Relaxed structures from a DFT study of these cases:
- an O vacancy with added F near the interface of amorphous HfO2 on amorphous In3GaZn2O8
- an O vacancy near the interface of amorphous HfO2 on amorphous In3GaZn2O8

They can include metastable forms and reference structures, such as a clean host or a free molecule. Learned potentials proposed many of the starting structures, and made any amorphous part.

A periodic cell (Ga10Hf40In30O159Zn20), relaxed in r2SCAN:
259
Lattice="11 0 0 0 11 0 0 0 26.6804" pbc="T T T"
O 4.329 5.757 0.324
In 1.713 9.258 0.25
O 5.063 0.013 0.5
Ga 0.828 4.086 0.747
O 3.462 8.269 0.721
O 10.501 5.401 0.91
In 9.621 1.834 0.955
Zn 5.069 1.874 1.079
O 0.389 7.796 1.121
O 7.002 5.299 1.42
Zn 6.89 7.386 1.417
O 7.406 9.667 1.474
O 8.837 7.341 1.568
In 9.593 9.39 1.79
O 0.573 2.611 1.911
In 4.859 9.507 1.947
O 0.679 10.232 1.879
In 1.884 0.965 1.952
O 1.933 5.056 1.981
In 3.652 6.511 2.118
Zn 7.212 0.418 2.297
In 8.875 5.265 2.343
O 3.568 2.167 2.409
Zn 5.917 4.11 2.434
Ga 0.72 6.457 2.398
O 9.222 0.409 2.481
O 6.43 2.272 2.505
O 9.14 3.201 2.773
O 5.383 7.609 2.758
O 3.116 10.421 2.903
Zn 3.021 3.801 3.297
O 2.098 7.354 3.279
O 4.603 5.012 3.454
O 5.767 10.708 3.534
O 10.497 5.921 3.665
In 1.509 9.266 3.66
Zn 4.222 0.855 3.826
O 10.241 9.082 3.88
Zn 7.741 2.445 3.975
In 10.984 3.383 4.002
O 0.668 1.277 4.272
O 7.885 5.6 4.253
In 9.932 0.118 4.52
In 5.783 6.549 4.665
In 9.241 7.364 4.693
O 1.848 3.957 4.786
O 7.986 0.676 4.939
O 7.285 8.082 4.867
In 6.624 9.925 5.31
O 3.48 1.375 5.476
O 3.832 6.889 5.603
O 7.036 3.087 5.693
O 9.775 3.621 5.666
O 1.837 9.347 5.705
Ga 8.086 4.641 5.883
In 1.513 1.137 6.232
In 2.615 5.25 6.235
O 4.717 9.729 6.269
O 6.333 5.511 6.401
Ga 3.347 8.466 6.415
O 10.628 0.022 6.53
O 9.925 7.912 6.571
Ga 4.25 0.43 6.867
In 7.609 1.402 6.944
Zn 5.51 3.587 6.904
Zn 0.34 9.161 6.961
O 7.39 10.335 7.222
O 5.559 1.55 7.464
O 3.841 4.234 7.519
O 8.845 5.314 7.464
O 1.015 5.484 7.493
In 10.557 3.943 7.705
O 2.73 0.295 7.874
O 0.821 2.216 7.941
Ga 9.194 7.039 7.979
O 9.019 2.281 8.124
O 2.83 8.073 8.124
Zn 6.421 6.041 8.225
In 10.263 0.542 8.588
O 6.363 4.049 8.849
O 7.584 7.54 8.791
O 0.495 9.712 8.852
Zn 1.563 6.681 8.963
In 7.011 9.665 9.14
Zn 2.145 1.897 9.34
O 10.499 7.008 9.335
In 2.629 9.751 9.437
Zn 5.415 1.225 9.465
In 4.35 4.429 9.583
O 9.042 9.982 9.662
O 4.894 10.275 9.693
In 7.989 3.218 9.843
O 10.004 4.189 9.827
O 7.268 1.053 9.861
O 3.998 2.399 9.883
O 5.304 6.445 9.854
O 2.703 5.57 10.24
Ga 10.421 8.786 10.178
O 10.368 1.139 10.549
O 1.795 8.002 10.613
O 2.352 0.382 10.72
Ga 9.786 5.857 10.806
In 7.027 7.046 11.076
In 3.784 7.237 11.097
O 1.642 2.906 11.183
O 7.996 5.214 11.224
O 6.665 9.102 11.248
O 9.161 7.628 11.319
In 8.53 0.376 11.48
In 10.594 2.974 11.611
Ga 5.148 10.115 11.659
Zn 0.766 0.334 11.779
In 3.526 1.891 11.916
O 8.49 2.613 11.861
O 10.995 9.541 11.875
O 4.065 4.026 12.107
In 2.044 4.751 12.091
O 3.643 9.113 12.071
O 10.895 5.211 12.172
O 5.427 0.909 12.273
O 5.394 6.734 12.579
In 1.475 8.331 12.745
Zn 8.051 4.179 12.947
In 9.188 8.88 13.04
O 10.888 1.437 13.149
Ga 4.999 5.06 13.265
O 2.519 6.519 13.268
O 2.663 0.981 13.598
O 6.379 3.997 13.825
O 10.755 7.531 13.813
O 5.385 9.947 13.821
O 1.245 3.912 13.965
O 7.775 7.696 13.986
Zn 5.917 8.071 13.987
Hf 6.222 0.671 14.275
Zn 3.423 10.292 14.272
O 9.234 4.618 14.403
Hf 0.023 5.631 14.358
Zn 9.846 0.697 14.697
Hf 1.226 2.022 14.684
O 2.239 8.75 14.72
O 4.331 5.297 15.006
O 8.049 0.482 15.135
O 5.031 2.004 15.165
Hf 3.143 6.985 15.358
O 0.52 10.944 15.39
Zn 8.31 6.75 15.523
O 10.433 2.413 15.646
O 4.905 8.002 15.661
Hf 5.779 3.952 15.817
O 1.503 5.907 15.867
O 10.011 5.987 16.239
O 2.438 2.356 16.278
O 7.468 2.795 16.308
O 3.171 10.697 16.264
O 5.927 10.913 16.261
Hf 9.266 3.872 16.393
O 6.941 5.495 16.357
Hf 1.407 9.737 16.658
Hf 4.29 1.211 16.936
O 7.63 7.992 17.001
Hf 7.754 0.92 17.227
Hf 5.799 8.989 17.183
O 2.53 7.841 17.317
O 4.628 3.46 17.392
O 10.813 8.321 17.358
O 0.118 4.125 17.582
O 9.45 10.718 17.561
Hf 0.633 6.444 17.66
Hf 2.001 3.347 17.928
O 9.201 2.091 18.221
O 8.603 4.664 18.175
Hf 7.079 6.066 18.326
Hf 9.037 8.845 18.288
O 5.973 1.342 18.354
O 5.318 7.461 18.424
O 4.481 9.978 18.514
O 7.224 10.059 18.513
O 1.293 10.705 18.454
O 3.349 1.923 18.718
O 2.165 5.213 18.729
O 0.871 2.162 19.12
Hf 10.463 0.591 19.184
O 5.976 4.881 19.341
Hf 10.011 3.694 19.414
Hf 3.586 8.189 19.355
Hf 5.239 3.058 19.461
O 10.657 5.892 19.491
O 8.351 7.231 19.459
O 1.459 7.748 19.738
O 10 9.542 19.945
Hf 5.91 10.756 20.034
Hf 2.482 0.696 20.104
O 6.811 2.501 20.541
Hf 1.501 5.806 20.637
O 4.51 1.069 20.744
O 9.801 1.958 20.677
O 8.684 4.534 20.708
O 3.608 6.629 20.65
O 2.703 9.729 20.726
O 5.079 9.091 20.904
O 0.613 0.211 20.987
O 0.452 4.016 21.031
O 4.25 3.731 21.134
Hf 9.277 6.372 21.122
Hf 0.68 9.104 21.177
O 7.333 10.703 21.391
O 2.276 1.949 21.723
O 0.076 7.004 21.875
Hf 7.491 3.529 22.023
Hf 0.282 2.166 22.067
O 8.015 7.633 22.081
Hf 4.374 5.527 22.209
O 6.387 5.235 22.384
O 2.24 5.661 22.528
Hf 4.138 2.178 22.646
Hf 3.894 9.157 22.577
Hf 8.187 9.548 22.662
O 1.943 8.588 22.808
O 10.203 9.423 22.776
O 4.175 0.053 23.112
O 8.834 5.367 23.07
O 6.18 2.391 23.265
O 8.91 2.618 23.271
O 4.785 7.392 23.27
O 4.022 4.083 23.621
O 0.588 0.688 23.711
O 0.43 3.269 23.807
Hf 7.245 6.607 23.799
Hf 1.337 6.892 23.821
O 8.606 10.931 24.249
O 7.255 8.665 24.262
Hf 9.722 4.22 24.539
O 3.206 1.86 24.555
Hf 7.522 1.716 24.672
Hf 10.498 10.264 24.68
O 6.125 0.204 24.911
O 10.919 5.926 24.896
O 3.727 9.216 24.856
O 5.747 5.813 24.998
O 2.788 6.323 25.047
O 0.571 8.518 25.231
Hf 4.117 0.136 25.251
Hf 1.163 1.912 25.253
O 8.035 3.526 25.474
O 8.394 6.279 25.483
Hf 3.851 4.327 25.595
Hf 4.472 7.398 25.59
Hf 7.268 9.909 26.078
O 10.835 0.58 26.188
O 10.589 3.135 26.196
O 9.275 9.161 26.212
O 2.16 3.52 26.279
Zn 6.753 4.698 26.294
O 5.284 3.163 26.36
Hf 10.016 7.125 26.351
O 2.376 0.323 26.497
O 7.925 0.976 26.632
O 6.029 8.304 26.561

A periodic cell (Ga10Hf40In30O159Zn20, charge -1, net moment 1 μB), relaxed in r2SCAN:
259
Lattice="11 0 0 0 11 0 0 0 26.6804" pbc="T T T"
O 4.321 5.724 0.313
In 1.722 9.251 0.275
O 5.07 10.975 0.496
Ga 0.824 4.068 0.744
O 3.474 8.247 0.72
O 10.492 5.375 0.883
In 9.615 1.813 0.952
Zn 5.074 1.846 1.072
O 0.408 7.757 1.11
O 6.982 5.277 1.425
Zn 6.897 7.377 1.424
O 7.417 9.643 1.476
O 8.848 7.323 1.556
In 9.627 9.364 1.806
O 0.56 2.594 1.892
O 0.716 10.181 1.919
O 1.929 5.022 1.998
In 4.857 9.492 1.973
In 1.856 0.942 2.052
In 3.666 6.476 2.113
In 8.873 5.253 2.324
Zn 7.241 0.368 2.355
O 3.567 2.149 2.401
Ga 0.738 6.446 2.408
O 9.251 0.381 2.479
O 6.411 2.229 2.514
Zn 5.934 4.084 2.488
O 9.13 3.187 2.744
O 5.389 7.587 2.761
O 3.14 10.399 2.964
Zn 3.022 3.77 3.324
O 2.128 7.317 3.294
O 4.593 4.995 3.478
O 5.797 10.663 3.568
O 10.514 5.873 3.66
Zn 4.29 0.869 3.809
In 1.575 9.222 3.773
O 10.291 9.05 3.899
Zn 7.767 2.411 3.954
In 10.974 3.406 3.98
O 0.719 1.282 4.236
O 7.884 5.598 4.224
In 9.995 0.098 4.534
In 5.779 6.548 4.678
In 9.261 7.348 4.706
O 1.86 3.857 4.849
O 8.037 0.655 4.924
O 7.291 8.053 4.915
In 6.666 9.908 5.363
O 3.554 1.403 5.457
O 7.048 3.067 5.651
O 9.774 3.63 5.661
O 3.88 6.87 5.743
Ga 8.079 4.634 5.846
O 1.91 9.165 5.838
In 1.567 1.354 6.212
In 2.639 5.215 6.246
O 6.32 5.454 6.38
O 4.764 9.722 6.367
O 10.74 0.091 6.543
O 9.909 7.993 6.57
Ga 3.44 8.424 6.611
Ga 4.29 0.454 6.86
In 7.672 1.422 6.913
Zn 5.512 3.556 6.871
Zn 0.349 9.209 6.982
O 7.501 10.358 7.236
O 8.816 5.375 7.414
O 1.001 5.534 7.438
O 5.62 1.552 7.46
O 3.833 4.157 7.528
In 10.526 3.996 7.697
O 2.756 0.419 7.847
Ga 9.134 7.119 7.947
O 0.854 2.332 7.951
O 9.06 2.29 8.127
Zn 6.513 5.997 8.191
O 3.052 8.097 8.432
In 10.319 0.548 8.609
O 6.415 4.005 8.824
O 7.543 7.592 8.782
O 0.615 9.731 8.879
Zn 1.392 6.605 8.989
In 7.114 9.739 9.167
O 10.396 6.992 9.286
Zn 2.15 2.064 9.365
In 2.702 9.983 9.428
Zn 5.487 1.29 9.46
In 4.415 4.419 9.569
O 4.948 10.371 9.645
O 9.172 9.963 9.7
In 8.032 3.208 9.845
O 10.006 4.227 9.826
O 5.375 6.374 9.793
O 7.335 1.028 9.879
O 4.046 2.424 9.916
O 2.722 5.572 10.147
Ga 10.599 8.741 10.244
In 3.722 7.381 10.528
O 10.409 1.2 10.556
O 2.344 0.531 10.739
O 1.385 7.769 10.698
Ga 9.768 5.899 10.81
In 7.011 7.088 11.087
O 1.658 3.014 11.181
O 7.984 5.258 11.223
O 6.65 9.138 11.234
O 9.186 7.662 11.349
In 8.604 0.393 11.507
In 10.614 3.036 11.629
O 3.506 9.119 11.62
Ga 5.109 10.129 11.604
Zn 0.786 0.39 11.823
In 3.539 1.974 11.948
O 8.507 2.647 11.868
O 0.032 9.625 11.977
O 4.048 4.096 12.114
In 2.051 4.87 12.053
O 10.883 5.243 12.178
O 5.415 0.925 12.263
O 5.317 6.83 12.515
In 1.466 8.304 12.753
Zn 8.071 4.223 12.939
In 9.194 8.913 13.052
O 10.858 1.49 13.164
Ga 5 5.169 13.223
O 2.291 6.467 13.454
O 2.626 1.03 13.596
O 5.192 9.925 13.707
O 6.377 4.092 13.782
O 10.714 7.58 13.884
O 1.229 3.922 13.954
O 7.729 7.781 14.008
Zn 5.854 8.084 13.955
Hf 6.175 0.61 14.241
O 9.252 4.671 14.399
Hf 0.075 5.681 14.37
Zn 3.337 10.384 14.359
Zn 9.817 0.709 14.692
Hf 1.188 2.075 14.689
O 2.261 8.777 14.712
O 4.342 5.344 14.991
O 8.009 0.474 15.119
O 5.055 2.01 15.108
Hf 3.117 6.984 15.39
O 0.487 10.948 15.389
Zn 8.326 6.778 15.488
O 10.396 2.42 15.665
O 4.886 8.02 15.658
Hf 5.795 3.974 15.76
O 1.515 5.866 15.954
O 5.862 10.877 16.208
O 2.438 2.407 16.263
O 7.472 2.806 16.285
O 6.974 5.49 16.334
O 10.015 6.014 16.256
O 3.114 10.755 16.313
Hf 9.25 3.916 16.374
Hf 1.361 9.75 16.668
Hf 4.29 1.262 16.906
O 7.615 7.978 17.01
Hf 7.747 0.933 17.209
Hf 5.782 8.976 17.182
O 2.507 7.864 17.328
O 4.673 3.45 17.352
O 10.793 8.334 17.372
O 0.08 4.117 17.594
O 9.436 10.714 17.553
Hf 0.61 6.458 17.692
Hf 1.956 3.353 17.928
O 8.584 4.655 18.175
O 5.956 1.333 18.319
O 9.154 2.067 18.252
Hf 7.074 6.062 18.311
Hf 9.011 8.846 18.29
O 5.293 7.439 18.41
O 4.474 9.953 18.519
O 7.207 10.065 18.494
O 1.26 10.701 18.463
O 3.334 1.943 18.701
O 2.15 5.199 18.747
O 0.841 2.149 19.114
Hf 10.43 0.579 19.198
O 5.962 4.883 19.331
Hf 3.568 8.179 19.35
Hf 5.234 3.061 19.442
Hf 9.984 3.678 19.418
O 10.637 5.877 19.502
O 8.338 7.221 19.457
O 1.435 7.731 19.732
O 9.974 9.539 19.95
Hf 5.893 10.744 20.025
Hf 2.466 0.693 20.086
O 6.796 2.489 20.524
O 4.493 1.056 20.723
O 9.784 1.947 20.693
O 8.66 4.524 20.702
Hf 1.484 5.79 20.651
O 3.591 6.624 20.653
O 2.688 9.722 20.712
O 5.071 9.08 20.902
O 0.601 0.201 20.988
O 0.434 4.003 21.032
O 4.245 3.72 21.121
Hf 9.263 6.357 21.129
Hf 0.669 9.095 21.178
O 7.321 10.684 21.378
O 2.265 1.94 21.71
O 0.065 6.992 21.876
Hf 7.479 3.509 22.02
Hf 0.274 2.151 22.078
O 8.005 7.622 22.079
Hf 4.37 5.516 22.203
O 6.381 5.216 22.381
O 2.234 5.647 22.531
Hf 4.128 2.162 22.637
Hf 3.89 9.141 22.576
Hf 8.182 9.539 22.659
O 1.938 8.576 22.797
O 10.199 9.407 22.773
O 4.164 0.04 23.104
O 8.828 5.351 23.063
O 6.17 2.368 23.249
O 8.901 2.605 23.267
O 4.785 7.374 23.26
O 4.017 4.067 23.606
O 0.583 0.674 23.716
O 0.428 3.253 23.805
Hf 7.241 6.593 23.803
Hf 1.336 6.884 23.828
O 8.606 10.921 24.237
O 7.254 8.654 24.255
O 3.204 1.849 24.547
Hf 9.719 4.202 24.54
Hf 7.512 1.698 24.672
Hf 10.493 10.242 24.687
O 3.739 9.197 24.844
O 6.121 0.185 24.904
O 10.916 5.91 24.882
O 5.744 5.791 24.994
O 2.789 6.31 25.039
O 0.577 8.501 25.232
Hf 4.111 0.12 25.253
Hf 1.163 1.882 25.269
O 8.02 3.517 25.462
O 8.397 6.265 25.473
Hf 3.85 4.297 25.583
Hf 4.473 7.379 25.595
Hf 7.264 9.895 26.087
O 10.836 0.545 26.195
O 10.58 3.103 26.179
O 9.273 9.141 26.203
O 5.279 3.119 26.329
O 2.147 3.518 26.262
Zn 6.735 4.67 26.305
Hf 10.02 7.109 26.346
O 2.378 0.309 26.493
O 6.044 8.27 26.548
O 7.925 0.959 26.616

A periodic cell (Ga10Hf40In30O159Zn20, charge +1, net moment 1 μB), relaxed in r2SCAN:
259
Lattice="11 0 0 0 11 0 0 0 26.6804" pbc="T T T"
O 4.326 5.752 0.329
In 1.713 9.258 0.261
O 5.066 0.006 0.508
Ga 0.827 4.085 0.745
O 3.462 8.268 0.728
O 10.498 5.396 0.905
In 9.621 1.831 0.952
Zn 5.069 1.872 1.079
O 0.391 7.79 1.123
O 6.995 5.296 1.425
Zn 6.892 7.386 1.425
O 7.409 9.662 1.483
O 8.84 7.34 1.579
In 9.606 9.386 1.792
O 0.573 2.611 1.91
O 0.693 10.219 1.901
In 1.878 0.959 1.979
O 1.931 5.052 1.983
In 4.859 9.507 1.96
In 3.651 6.509 2.119
Zn 7.215 0.413 2.304
In 8.874 5.261 2.338
O 3.569 2.162 2.413
Ga 0.723 6.457 2.402
O 9.23 0.404 2.474
O 6.421 2.269 2.51
Zn 5.914 4.113 2.452
O 9.14 3.198 2.768
O 5.381 7.609 2.766
O 3.125 10.417 2.929
Zn 3.019 3.8 3.288
O 2.103 7.34 3.296
O 4.596 5.017 3.471
O 5.777 10.703 3.551
O 10.5 5.912 3.664
In 1.534 9.253 3.697
Zn 4.241 0.864 3.825
O 10.26 9.082 3.889
Zn 7.744 2.445 3.964
In 10.989 3.389 3.988
O 7.883 5.609 4.245
O 0.691 1.277 4.258
In 9.949 0.124 4.503
In 5.773 6.565 4.669
In 9.239 7.368 4.675
O 1.856 3.933 4.792
O 8.004 0.684 4.927
O 7.284 8.083 4.885
In 6.641 9.932 5.325
O 3.504 1.355 5.488
O 7.046 3.093 5.682
O 9.784 3.64 5.655
O 3.838 6.901 5.667
O 1.863 9.317 5.754
Ga 8.085 4.649 5.867
In 1.542 1.152 6.219
In 2.622 5.246 6.216
O 4.751 9.71 6.337
O 6.322 5.508 6.389
O 10.657 0.038 6.512
Ga 3.365 8.464 6.509
O 9.91 7.923 6.56
Ga 4.27 0.42 6.888
In 7.647 1.419 6.928
Zn 5.507 3.583 6.884
Zn 0.323 9.17 6.953
O 7.479 10.348 7.209
O 5.59 1.555 7.435
O 3.834 4.225 7.517
O 8.82 5.31 7.466
O 1.023 5.503 7.471
In 10.574 3.96 7.672
O 2.757 0.308 7.908
O 0.851 2.237 7.923
Ga 9.166 7.047 7.953
O 9.064 2.295 8.108
Zn 6.413 6.046 8.202
O 2.873 8.078 8.252
In 10.325 0.561 8.565
O 6.355 4.053 8.83
O 7.566 7.564 8.793
O 0.528 9.748 8.836
Zn 1.511 6.704 8.945
In 7.072 9.706 9.122
Zn 2.172 1.906 9.316
O 10.449 6.983 9.292
Zn 5.449 1.282 9.428
In 2.661 9.776 9.504
In 4.338 4.452 9.565
O 5.005 10.332 9.649
O 9.109 9.975 9.735
O 7.311 1.088 9.777
In 8.015 3.279 9.788
O 10.039 4.194 9.809
O 4.016 2.421 9.879
O 5.327 6.428 9.857
O 2.682 5.657 10.23
Ga 10.563 8.758 10.221
O 10.444 1.162 10.531
O 2.347 0.426 10.739
O 1.386 8.039 10.683
Ga 9.813 5.853 10.78
In 7.064 7.085 11.017
In 3.817 7.182 11.12
O 1.674 2.954 11.179
O 8.014 5.231 11.2
In 8.581 0.448 11.339
O 9.212 7.613 11.338
O 6.763 9.17 11.308
In 10.619 2.997 11.588
Ga 5.179 10.138 11.599
O 3.593 9.132 11.669
Zn 0.798 0.374 11.842
O 8.5 2.62 11.807
In 3.546 1.939 11.907
O 4.082 4.096 12.067
In 2.045 4.792 12.092
O 10.861 9.667 12.092
O 5.451 0.936 12.247
O 10.89 5.196 12.183
O 5.481 6.777 12.577
In 1.446 8.338 12.761
Zn 8.038 4.163 12.915
In 9.276 8.708 13.109
O 10.859 1.492 13.158
O 2.66 6.582 13.17
Ga 5.019 5.106 13.253
O 2.641 1.01 13.569
O 5.24 9.949 13.722
O 6.367 3.998 13.8
O 10.816 7.451 13.855
O 1.274 3.919 13.967
Zn 5.907 8.124 13.979
O 7.781 7.837 14.127
Hf 6.171 0.658 14.252
Zn 3.366 10.37 14.345
O 9.188 4.592 14.408
Hf 10.995 5.544 14.389
Zn 9.838 0.73 14.716
Hf 1.22 2.03 14.698
O 2.264 8.767 14.67
O 8.027 0.434 15.029
O 4.337 5.316 14.993
O 5.003 1.995 15.144
Hf 3.147 7.005 15.356
O 0.515 10.946 15.374
Zn 8.297 6.735 15.579
O 10.432 2.428 15.655
O 4.907 8.016 15.651
Hf 5.766 3.944 15.795
O 1.502 5.911 15.843
O 9.994 5.953 16.249
O 5.907 10.887 16.222
O 2.437 2.374 16.279
O 7.447 2.747 16.265
O 3.133 10.716 16.293
Hf 9.22 3.852 16.419
O 6.944 5.461 16.363
Hf 1.37 9.736 16.688
Hf 4.288 1.218 16.947
O 7.608 7.958 17.039
Hf 7.737 0.894 17.21
Hf 5.787 8.976 17.202
O 2.505 7.86 17.279
O 4.656 3.437 17.384
O 10.789 8.307 17.353
O 9.434 10.703 17.542
O 0.1 4.118 17.586
Hf 0.628 6.432 17.658
Hf 1.975 3.342 17.939
O 9.172 2.081 18.201
O 8.575 4.647 18.188
O 5.973 1.325 18.341
Hf 7.058 6.057 18.347
Hf 9.022 8.832 18.303
O 5.289 7.443 18.419
O 4.476 9.975 18.508
O 7.212 10.053 18.502
O 1.262 10.697 18.456
O 3.338 1.921 18.717
O 2.156 5.213 18.716
O 0.851 2.148 19.117
Hf 10.435 0.586 19.19
Hf 9.998 3.69 19.424
O 5.951 4.88 19.363
Hf 3.581 8.191 19.383
Hf 5.234 3.051 19.472
O 10.647 5.891 19.485
O 8.333 7.218 19.473
O 1.458 7.748 19.726
O 9.985 9.541 19.944
Hf 5.896 10.751 20.04
Hf 2.465 0.701 20.115
O 6.805 2.489 20.538
Hf 1.492 5.805 20.641
O 4.498 1.064 20.74
O 9.783 1.957 20.671
O 8.672 4.53 20.71
O 3.596 6.617 20.651
O 2.686 9.736 20.728
O 5.054 9.079 20.894
O 0.591 0.209 20.986
O 0.444 4.011 21.023
O 4.24 3.721 21.137
Hf 9.269 6.365 21.137
Hf 0.67 9.101 21.184
O 7.32 10.682 21.387
O 2.26 1.945 21.729
O 0.074 7.004 21.865
Hf 7.483 3.521 22.028
Hf 0.263 2.159 22.079
O 8.011 7.628 22.089
Hf 4.37 5.521 22.216
O 6.382 5.226 22.391
O 2.231 5.657 22.529
Hf 3.884 9.153 22.592
Hf 4.131 2.173 22.655
Hf 8.181 9.543 22.672
O 1.937 8.585 22.808
O 10.197 9.416 22.777
O 4.174 0.049 23.115
O 8.832 5.362 23.071
O 6.174 2.381 23.262
O 8.91 2.612 23.266
O 4.777 7.388 23.267
O 4.016 4.078 23.624
O 0.579 0.686 23.713
O 0.429 3.266 23.807
Hf 7.242 6.601 23.808
Hf 1.338 6.888 23.831
O 7.249 8.659 24.269
O 8.604 10.927 24.251
Hf 9.721 4.216 24.543
O 3.202 1.853 24.557
Hf 7.517 1.709 24.677
Hf 10.495 10.257 24.687
O 6.123 0.199 24.917
O 10.916 5.922 24.894
O 3.726 9.211 24.857
O 5.742 5.81 25.003
O 2.787 6.32 25.05
O 0.572 8.513 25.235
Hf 4.115 0.132 25.26
Hf 1.163 1.904 25.259
O 8.029 3.524 25.468
O 8.394 6.273 25.487
Hf 3.85 4.323 25.6
Hf 4.471 7.395 25.6
Hf 7.265 9.905 26.088
O 10.838 0.569 26.194
O 10.586 3.127 26.193
O 9.273 9.155 26.215
O 2.156 3.518 26.277
Zn 6.749 4.691 26.301
O 5.282 3.155 26.356
Hf 10.016 7.12 26.354
O 2.377 0.321 26.507
O 7.923 0.974 26.634
O 6.029 8.298 26.569
